Relaxed structures: Fm-3m LiF(100) on P4/nmm Bi2OS2(001)

2 cells of LiF(100) on 1 of Bi2OS2(001), with [010] along [100]; the film is strained by −0.4% and −0.4% in the plane and +0.5% along its normal. The learned potential PET-MAD placed the film on the substrate, for up to three pairs of terminations. DFT then relaxed up to 6 Å on each side of the interface, with the rest of the substrate held and the rest of the film rigid, and the same atoms of each slab alone.

The interface (8 Bi, 18 F, 18 Li, 4 O and 8 S atoms), relaxed in r2SCAN+rVV10:
56
Lattice="3.9508 0 0 0 3.9508 0 0 0 57.6" pbc="T T F"
S 0.004 1.98 7.09
Bi 1.967 0.002 7.433
S 1.976 0.002 9.918
Bi 0 1.975 11.253
O 0 0 12.508
O 1.975 1.975 12.508
Bi 1.975 0 13.763
S 0 1.975 15.114
Bi 0 1.975 17.618
S 1.975 0 17.979
S 0 1.975 20.957
Bi 1.975 0 21.318
S 1.975 0 23.822
Bi 0 1.975 25.173
O 0 0 26.428
O 1.975 1.975 26.428
Bi 1.975 0 27.683
S 3.95 1.976 28.987
Bi 3.906 1.98 31.465
S 2.017 3.945 31.683
F 2.097 1.963 34.548
Li 2.088 3.938 34.485
F 0.113 3.937 34.55
Li 0.126 1.962 34.704
F 0.12 1.962 36.582
Li 2.097 1.961 36.557
Li 0.117 3.937 36.56
F 2.093 3.938 36.557
Li 0.12 1.961 38.568
F 2.095 1.962 38.558
F 0.119 3.938 38.558
Li 2.094 3.937 38.555
F 0.12 1.962 40.553
Li 2.096 1.962 40.553
Li 0.12 3.938 40.553
F 2.096 3.938 40.553
Li 0.12 1.962 42.545
F 2.096 1.962 42.545
F 0.12 3.938 42.545
Li 2.096 3.938 42.545
F 0.12 1.962 44.538
Li 2.096 1.962 44.538
Li 0.12 3.938 44.538
F 2.096 3.938 44.538
Li 0.12 1.962 46.531
F 2.096 1.962 46.531
F 0.12 3.938 46.531
Li 2.096 3.938 46.531
F 0.122 1.962 48.526
Li 2.1 1.963 48.536
Li 0.125 3.938 48.536
F 2.097 3.938 48.526
Li 0.123 1.961 50.475
Li 2.099 3.936 50.475
F 2.099 1.963 50.557
F 0.123 3.938 50.557

The strained slab of Fm-3m LiF(100) alone (18 F and 18 Li atoms), relaxed in r2SCAN+rVV10:
36
Lattice="3.9508 0 0 0 3.9508 0 0 0 30.24" pbc="T T F"
F 2.101 1.962 7.122
F 0.126 3.937 7.122
Li 0.126 1.96 7.181
Li 2.102 3.936 7.181
F 0.126 1.962 9.142
Li 2.1 1.961 9.129
Li 0.125 3.936 9.129
F 2.101 3.937 9.142
Li 0.124 1.962 11.133
F 2.1 1.962 11.131
F 0.125 3.938 11.131
Li 2.1 3.937 11.133
F 0.124 1.963 13.129
Li 2.099 1.963 13.129
Li 0.124 3.938 13.129
F 2.099 3.938 13.129
Li 0.124 1.963 15.122
F 2.099 1.963 15.122
F 0.124 3.938 15.122
Li 2.099 3.938 15.122
F 0.124 1.963 17.114
Li 2.099 1.963 17.114
Li 0.124 3.938 17.114
F 2.099 3.938 17.114
Li 0.124 1.963 19.107
F 2.099 1.963 19.107
F 0.124 3.938 19.107
Li 2.099 3.938 19.107
F 0.126 1.963 21.102
Li 2.104 1.964 21.112
Li 0.129 3.939 21.112
F 2.101 3.938 21.102
Li 0.127 1.961 23.051
F 2.102 1.963 23.133
F 0.127 3.939 23.133
Li 2.102 3.937 23.051
